Relaxed structures from a DFT study of Ga on Si's site at the 90° Shockley partial in Si (Fd-3m)

They can include metastable forms and reference structures, such as a clean host or a free molecule. Learned potentials proposed many of the starting structures, and made any amorphous part.

The defect in the dipole's cell (GaSi575, charge -1), relaxed in r2SCAN:
576
Lattice="18.8433 -18.9121 -0.0004 21.0148 18.9121 -0.0003 0 0 15.3992" pbc="T T T"
Si 23.082 -12.99 0.045
Si 18.67 -12.2 0.043
Si 25.254 -12.157 0.035
Si 11.936 -9.842 0.036
Si 14.172 -9.041 0.002
Si 9.703 -5.788 0.05
Si 26.254 9.05 0.002
Si 21.785 9.851 -0.001
Si 28.493 9.854 0.036
Si 15.167 12.169 0.035
Si 21.752 12.211 0.043
Si 17.339 13.003 0.045
Si 21.006 -16.15 0.108
Si 16.556 -15.347 0.099
Si 16.455 -12.987 0.053
Si 7.473 -6.659 0.055
Si 9.694 -3.372 0.07
Si 31.771 -2.879 0.127
Si 5.064 -2.748 0.113
Si 35.36 2.763 0.115
Si 8.645 2.897 0.128
Si 30.76 3.383 0.081
Si 4.339 3.57 0.105
Si 30.735 5.788 0.054
Si 32.95 6.676 0.056
Si 23.967 12.999 0.053
Si 17.238 15.356 0.105
Si 23.867 15.359 0.099
Si 19.415 16.163 0.108
Si 37.941 -0.391 0.2
Si 2.478 0.404 0.2
Si 4.735 -0.392 0.265
Si 35.683 0.405 0.265
Si 31.317 -0.601 0.533
Si 9.087 0.619 0.534
Si 29.042 -0.63 1.405
Si 11.358 0.627 1.421
Si 15.744 -0.396 1.685
Si 22.423 -0.38 1.744
Si 18.007 0.395 1.746
Si 24.685 0.413 1.677
Si 26.37 -5.923 1.836
Si 26.434 -3.586 1.793
Si 13.148 -3.473 1.823
Si 19.903 -3.537 1.821
Si 28.652 -2.907 1.787
Si 15.449 -2.741 1.814
Si 22.138 -2.731 1.807
Si 18.285 2.745 1.808
Si 24.978 2.762 1.829
Si 11.774 2.909 1.781
Si 20.522 3.549 1.819
Si 27.265 3.495 1.837
Si 13.989 3.594 1.797
Si 14.052 5.933 1.837
Si 15.296 -9.834 1.932
Si 21.947 -9.842 1.916
Si 28.519 -9.798 1.86
Si 17.527 -9.051 1.918
Si 24.142 -9.036 1.904
Si 30.737 -6.789 1.854
Si 17.561 -6.688 1.874
Si 24.164 -6.693 1.86
Si 13.084 -5.853 1.879
Si 19.793 -5.897 1.863
Si 20.631 5.909 1.863
Si 27.328 5.861 1.895
Si 16.258 6.703 1.86
Si 22.865 6.699 1.873
Si 9.685 6.798 1.856
Si 16.28 9.047 1.903
Si 22.897 9.062 1.918
Si 11.903 9.808 1.859
Si 25.13 9.847 1.931
Si 18.476 9.854 1.916
Si 17.695 -16.14 2.032
Si 19.891 -15.347 2.024
Si 13.094 -13.012 1.986
Si 19.785 -12.991 1.974
Si 15.319 -12.205 1.972
Si 21.983 -12.196 1.964
Si 10.812 -9.025 1.961
Si 10.826 -6.621 1.963
Si 32.914 -5.979 1.964
Si 6.317 -5.887 1.986
Si 32.853 -3.647 2.037
Si 6.242 -3.515 2.025
Si 34.983 -2.756 2.04
Si 8.463 -2.649 2.031
Si 31.983 2.676 2.029
Si 5.436 2.769 2.04
Si 34.197 3.528 2.038
Si 7.565 3.661 2.04
Si 7.506 5.992 1.966
Si 29.593 6.622 1.958
Si 29.608 9.027 1.962
Si 18.438 12.209 1.964
Si 25.104 12.217 1.971
Si 20.637 13.003 1.974
Si 20.531 15.359 2.025
Si 22.728 16.153 2.031
Si 1.406 -0.399 2.119
Si 39.013 0.411 2.118
Si 34.614 -0.409 2.213
Si 5.802 0.422 2.214
Si 8.082 -0.311 2.393
Si 32.335 0.33 2.387
Si 12.373 -0.305 3.417
Si 28.046 0.324 3.402
Si 25.754 -0.39 3.581
Si 14.667 0.405 3.585
Si 29.651 -3.757 3.733
Si 16.552 -3.538 3.746
Si 23.205 -3.526 3.735
Si 18.813 -2.749 3.741
Si 25.427 -2.735 3.709
Si 12.023 -2.646 3.739
Si 19.084 -0.398 3.677
Si 21.34 0.41 3.675
Si 14.997 2.748 3.713
Si 28.383 2.67 3.742
Si 21.6 2.763 3.747
Si 17.219 3.539 3.737
Si 23.859 3.547 3.747
Si 10.771 3.757 3.731
Si 18.639 -9.839 3.848
Si 25.225 -9.824 3.833
Si 20.854 -9.045 3.836
Si 27.422 -9.049 3.787
Si 14.197 -6.666 3.809
Si 20.886 -6.687 3.792
Si 27.425 -6.73 3.765
Si 29.646 -6.059 3.771
Si 16.452 -5.9 3.793
Si 23.1 -5.883 3.78
Si 17.323 5.896 3.78
Si 23.97 5.912 3.796
Si 10.778 6.062 3.769
Si 12.997 6.739 3.766
Si 19.538 6.699 3.792
Si 26.223 6.689 3.812
Si 13.001 9.059 3.787
Si 19.569 9.058 3.836
Si 15.197 9.836 3.832
Si 21.785 9.851 3.848
Si 16.457 -12.985 3.903
Si 23.082 -12.991 3.895
Si 18.671 -12.199 3.893
Si 25.254 -12.158 3.885
Si 11.928 -9.849 3.885
Si 14.167 -9.047 3.852
Si 7.473 -6.657 3.905
Si 9.704 -5.787 3.899
Si 9.694 -3.371 3.92
Si 30.725 3.377 3.913
Si 30.715 5.794 3.898
Si 32.946 6.664 3.904
Si 26.25 9.065 3.859
Si 28.493 9.857 3.885
Si 15.166 12.17 3.883
Si 21.751 12.211 3.893
Si 17.339 13.003 3.895
Si 23.967 12.999 3.902
Si 23.867 15.359 3.948
Si 21.006 -16.15 3.958
Si 16.563 -15.345 3.954
Si 31.774 -2.885 3.976
Si 5.064 -2.748 3.963
Si 2.478 0.404 4.05
Si 35.371 2.763 3.97
Si 8.646 2.897 3.977
Si 4.338 3.569 3.954
Si 17.239 15.355 3.954
Si 19.416 16.162 3.958
Si 4.735 -0.392 4.115
Si 37.942 -0.393 4.05
Si 35.685 0.403 4.114
Si 31.332 -0.605 4.377
Si 9.087 0.618 4.383
Si 29.057 -0.613 5.258
Si 11.358 0.627 5.271
Si 15.743 -0.396 5.535
Si 24.679 0.408 5.532
Si 26.433 -3.583 5.643
Si 28.648 -2.896 5.626
Si 22.416 -0.382 5.595
Si 18.006 0.395 5.596
Si 11.774 2.909 5.63
Si 13.989 3.594 5.645
Si 28.52 -9.798 5.71
Si 30.739 -6.792 5.706
Si 17.56 -6.69 5.723
Si 24.165 -6.691 5.709
Si 13.083 -5.854 5.729
Si 19.792 -5.898 5.712
Si 26.371 -5.921 5.686
Si 13.147 -3.473 5.672
Si 19.902 -3.539 5.67
Si 15.448 -2.741 5.664
Si 22.138 -2.732 5.657
Si 18.28 2.745 5.66
Si 24.972 2.755 5.664
Si 27.278 3.481 5.679
Si 20.514 3.551 5.673
Si 14.052 5.932 5.686
Si 20.628 5.91 5.713
Si 27.334 5.864 5.73
Si 16.257 6.703 5.709
Si 22.862 6.701 5.724
Si 9.685 6.798 5.706
Si 11.904 9.805 5.711
Si 13.089 -13.016 5.836
Si 19.786 -12.991 5.824
Si 15.316 -12.208 5.822
Si 21.983 -12.196 5.814
Si 15.293 -9.837 5.781
Si 21.948 -9.842 5.766
Si 17.525 -9.053 5.768
Si 10.812 -9.026 5.811
Si 24.143 -9.035 5.753
Si 10.825 -6.621 5.812
Si 32.916 -5.98 5.814
Si 6.316 -5.886 5.836
Si 7.507 5.992 5.816
Si 29.594 6.627 5.812
Si 16.279 9.047 5.752
Si 29.607 9.032 5.812
Si 22.895 9.065 5.769
Si 18.475 9.854 5.765
Si 25.126 9.855 5.785
Si 18.438 12.209 5.813
Si 25.102 12.223 5.823
Si 20.636 13.003 5.824
Si 17.699 -16.139 5.885
Si 19.895 -15.347 5.876
Si 32.855 -3.648 5.889
Si 6.242 -3.514 5.875
Si 34.985 -2.757 5.89
Si 8.463 -2.649 5.881
Si 31.955 2.662 5.877
Si 5.438 2.769 5.889
Si 34.179 3.523 5.876
Si 7.566 3.661 5.89
Si 20.531 15.359 5.875
Si 22.728 16.153 5.88
Si 1.407 -0.399 5.968
Si 39.013 0.411 5.969
Si 34.617 -0.409 6.063
Si 5.803 0.422 6.064
Si 8.083 -0.311 6.243
Si 32.335 0.322 6.241
Si 12.372 -0.305 7.266
Si 28.05 0.315 7.261
Si 25.754 -0.392 7.434
Si 14.666 0.405 7.435
Si 19.083 -0.398 7.527
Si 21.339 0.41 7.526
Si 27.423 -9.048 7.636
Si 20.885 -6.688 7.642
Si 27.425 -6.728 7.615
Si 29.645 -6.051 7.616
Si 16.451 -5.901 7.643
Si 23.1 -5.883 7.629
Si 29.649 -3.745 7.578
Si 16.552 -3.538 7.595
Si 23.204 -3.526 7.586
Si 18.813 -2.749 7.591
Si 25.427 -2.736 7.561
Si 12.023 -2.646 7.589
Si 14.992 2.749 7.564
Si 28.395 2.659 7.591
Si 21.606 2.762 7.591
Si 17.213 3.54 7.587
Si 23.87 3.548 7.596
Si 10.772 3.757 7.582
Si 17.321 5.897 7.63
Si 23.969 5.912 7.645
Si 10.778 6.062 7.618
Si 12.998 6.735 7.616
Si 19.536 6.701 7.642
Si 13.003 9.054 7.636
Si 23.083 -12.99 7.745
Si 18.67 -12.2 7.742
Si 25.255 -12.157 7.735
Si 11.927 -9.849 7.736
Si 18.638 -9.84 7.698
Si 25.226 -9.823 7.683
Si 14.167 -9.048 7.702
Si 20.853 -9.046 7.686
Si 14.197 -6.667 7.658
Si 9.703 -5.788 7.749
Si 26.225 6.678 7.66
Si 19.568 9.059 7.686
Si 26.252 9.059 7.703
Si 15.198 9.834 7.682
Si 21.783 9.852 7.699
Si 28.492 9.857 7.736
Si 15.168 12.168 7.733
Si 21.75 12.212 7.743
Si 17.34 13.002 7.745
Si 21.011 -16.15 7.807
Si 16.554 -15.347 7.799
Si 16.455 -12.987 7.752
Si 7.472 -6.656 7.755
Si 9.693 -3.372 7.769
Si 31.775 -2.885 7.827
Si 5.064 -2.748 7.813
Si 35.357 2.76 7.814
Si 8.646 2.897 7.827
Si 30.728 3.378 7.772
Si 4.342 3.57 7.804
Si 30.715 5.796 7.751
Si 32.946 6.663 7.756
Si 23.964 13.004 7.752
Si 17.239 15.355 7.805
Si 23.866 15.362 7.798
Si 19.416 16.162 7.808
Si 37.942 -0.392 7.9
Si 2.479 0.403 7.9
Si 4.736 -0.392 7.965
Si 35.683 0.403 7.966
Si 31.331 -0.606 8.234
Si 9.088 0.618 8.233
Si 29.059 -0.615 9.121
Si 11.358 0.627 9.121
Si 15.743 -0.396 9.384
Si 22.416 -0.382 9.445
Si 18.005 0.395 9.445
Si 24.68 0.408 9.386
Si 30.74 -6.795 9.549
Si 26.371 -5.922 9.536
Si 26.433 -3.583 9.495
Si 13.147 -3.474 9.522
Si 19.902 -3.539 9.52
Si 28.649 -2.9 9.478
Si 15.448 -2.741 9.514
Si 22.138 -2.732 9.507
Si 18.28 2.745 9.506
Si 24.972 2.755 9.516
Si 11.774 2.909 9.481
Si 27.278 3.479 9.519
Si 13.988 3.594 9.498
Si 20.514 3.551 9.518
Si 14.052 5.932 9.538
Si 15.293 -9.837 9.631
Si 21.948 -9.842 9.615
Si 28.52 -9.799 9.559
Si 17.525 -9.053 9.617
Si 24.143 -9.035 9.603
Si 17.559 -6.69 9.573
Si 24.166 -6.691 9.559
Si 13.083 -5.854 9.579
Si 19.792 -5.898 9.562
Si 20.628 5.911 9.562
Si 27.334 5.863 9.582
Si 16.257 6.703 9.56
Si 22.862 6.702 9.575
Si 9.685 6.797 9.555
Si 16.279 9.047 9.603
Si 22.896 9.065 9.618
Si 11.905 9.803 9.557
Si 18.475 9.854 9.617
Si 25.126 9.855 9.629
Si 17.699 -16.14 9.729
Si 19.895 -15.347 9.722
Si 13.089 -13.017 9.688
Si 19.786 -12.991 9.673
Si 15.316 -12.208 9.671
Si 21.983 -12.196 9.663
Si 10.811 -9.026 9.662
Si 10.825 -6.621 9.662
Si 32.916 -5.982 9.663
Si 6.316 -5.886 9.686
Si 32.855 -3.65 9.739
Si 6.242 -3.514 9.725
Si 34.984 -2.757 9.74
Si 8.463 -2.648 9.731
Si 31.954 2.661 9.74
Si 5.438 2.769 9.74
Si 34.179 3.522 9.727
Si 7.566 3.661 9.74
Si 7.507 5.992 9.665
Si 29.594 6.627 9.666
Si 29.607 9.032 9.663
Si 18.438 12.209 9.664
Si 25.102 12.224 9.669
Si 20.636 13.003 9.675
Si 20.531 15.359 9.725
Si 22.728 16.154 9.732
Si 1.407 -0.398 9.819
Si 39.013 0.411 9.819
Si 34.615 -0.41 9.916
Si 5.803 0.422 9.914
Si 8.083 -0.311 10.093
Si 32.332 0.32 10.098
Si 12.373 -0.305 11.116
Si 28.051 0.319 11.12
Si 25.755 -0.391 11.288
Si 14.667 0.405 11.285
Si 29.654 -3.763 11.422
Si 16.552 -3.538 11.445
Si 23.204 -3.526 11.436
Si 18.813 -2.749 11.44
Si 25.426 -2.736 11.411
Si 12.023 -2.646 11.439
Si 19.083 -0.398 11.376
Si 21.337 0.411 11.376
Si 14.996 2.748 11.414
Si 28.382 2.667 11.441
Si 21.601 2.763 11.436
Si 17.218 3.539 11.437
Si 23.859 3.547 11.446
Si 10.771 3.757 11.432
Si 18.639 -9.839 11.547
Si 25.225 -9.825 11.532
Si 27.422 -9.05 11.486
Si 20.853 -9.046 11.535
Si 14.197 -6.667 11.508
Si 20.886 -6.687 11.492
Si 27.426 -6.731 11.464
Si 29.648 -6.064 11.461
Si 16.451 -5.901 11.493
Si 23.1 -5.883 11.479
Si 17.323 5.896 11.48
Si 23.971 5.911 11.493
Si 10.778 6.062 11.469
Si 12.997 6.738 11.467
Si 19.538 6.699 11.493
Si 26.224 6.688 11.509
Si 13.001 9.058 11.486
Si 19.569 9.058 11.536
Si 26.25 9.065 11.546
Si 15.197 9.835 11.533
Si 21.785 9.851 11.549
Si 16.563 -15.346 11.644
Si 16.456 -12.986 11.602
Si 23.082 -12.99 11.594
Si 18.671 -12.199 11.592
Si 25.255 -12.158 11.584
Si 11.928 -9.85 11.587
Si 14.167 -9.048 11.552
Si 7.473 -6.657 11.605
Si 9.704 -5.787 11.599
Si 9.694 -3.371 11.619
Si 30.723 3.378 11.631
Si 30.715 5.794 11.605
Si 32.946 6.663 11.607
Si 28.492 9.857 11.588
Si 15.166 12.169 11.584
Si 21.751 12.211 11.593
Si 17.339 13.003 11.595
Si 23.967 13 11.603
Si 23.867 15.359 11.648
Si 21.006 -16.15 11.657
Si 31.775 -2.888 11.676
Si 5.064 -2.748 11.663
Si 2.478 0.404 11.75
Si 35.37 2.762 11.66
Si 8.646 2.897 11.678
Si 4.339 3.569 11.654
Si 17.238 15.356 11.656
Si 19.416 16.162 11.658
Si 4.735 -0.392 11.815
Si 37.941 -0.392 11.75
Si 35.684 0.404 11.817
Si 31.324 -0.611 12.088
Si 9.087 0.619 12.083
Si 29.051 -0.642 12.972
Si 11.358 0.627 12.971
Si 15.744 -0.396 13.235
Si 24.68 0.412 13.239
Si 26.429 -3.589 13.344
Si 28.648 -2.919 13.314
Si 22.419 -0.381 13.293
Si 18.006 0.396 13.296
Si 11.774 2.909 13.33
Si 13.989 3.594 13.347
Si 28.52 -9.798 13.409
Si 30.738 -6.79 13.404
Si 17.56 -6.689 13.423
Si 24.164 -6.694 13.409
Si 13.083 -5.853 13.429
Si 19.793 -5.897 13.412
Si 26.369 -5.926 13.384
Si 13.148 -3.473 13.372
Si 19.902 -3.538 13.369
Si 15.449 -2.741 13.364
Si 22.138 -2.731 13.357
Si 18.285 2.745 13.358
Si 24.978 2.761 13.352
Si 20.521 3.55 13.371
Si 27.266 3.484 13.365
Si 14.052 5.933 13.387
Si 20.631 5.909 13.412
Si 27.329 5.855 13.417
Si 16.258 6.703 13.41
Si 22.865 6.699 13.425
Si 9.685 6.798 13.405
Si 11.904 9.807 13.41
Si 13.093 -13.014 13.538
Si 19.786 -12.991 13.523
Si 15.318 -12.206 13.521
Si 21.983 -12.197 13.513
Si 15.295 -9.835 13.481
Si 21.947 -9.843 13.465
Si 17.526 -9.052 13.467
Si 10.811 -9.026 13.512
Si 24.142 -9.037 13.452
Si 10.825 -6.621 13.512
Si 32.915 -5.98 13.515
Si 6.316 -5.887 13.536
Si 7.506 5.992 13.516
Si 29.592 6.619 13.521
Si 16.28 9.047 13.453
Si 29.608 9.025 13.513
Si 22.898 9.062 13.468
Si 25.129 9.848 13.482
Si 18.476 9.854 13.466
Si 18.438 12.209 13.514
Si 25.104 12.218 13.521
Si 20.636 13.003 13.524
Si 17.696 -16.14 13.581
Si 19.892 -15.347 13.574
Si 32.853 -3.648 13.591
Si 6.242 -3.515 13.574
Si 34.982 -2.755 13.59
Si 8.463 -2.649 13.581
Si 31.976 2.674 13.591
Si 5.436 2.77 13.589
Si 34.192 3.524 13.566
Si 7.565 3.661 13.59
Si 20.531 15.359 13.575
Si 22.728 16.153 13.581
Si 1.407 -0.399 13.668
Si 39.013 0.411 13.668
Si 34.611 -0.407 13.765
Si 5.802 0.422 13.764
Si 8.083 -0.311 13.943
Si 32.33 0.33 13.944
Si 12.373 -0.305 14.966
Si 28.037 0.295 14.95
Si 25.76 -0.411 15.13
Si 14.667 0.405 15.135
Si 19.086 -0.397 15.226
Si 21.341 0.412 15.226
Si 27.422 -9.049 15.336
Si 20.883 -6.69 15.342
Si 27.425 -6.729 15.315
Si 29.644 -6.052 15.316
Si 16.454 -5.898 15.343
Si 23.096 -5.889 15.329
Si 29.647 -3.748 15.278
Si 16.554 -3.536 15.295
Si 23.199 -3.535 15.285
Si 18.815 -2.747 15.291
Si 25.416 -2.744 15.26
Si 12.023 -2.647 15.289
Si 14.996 2.748 15.263
Ga 28.421 2.655 15.3
Si 21.615 2.763 15.291
Si 17.218 3.539 15.287
Si 23.88 3.544 15.296
Si 10.771 3.757 15.281
Si 17.323 5.896 15.33
Si 23.974 5.908 15.344
Si 10.778 6.062 15.318
Si 12.998 6.738 15.316
Si 19.538 6.699 15.342
Si 13.001 9.057 15.337
Si 18.638 -9.84 15.397
Si 25.225 -9.824 15.383
Si 20.852 -9.048 15.385
Si 14.2 -6.662 15.358
Si 26.232 6.669 15.359
Si 19.57 9.058 15.385
Si 15.197 9.835 15.383
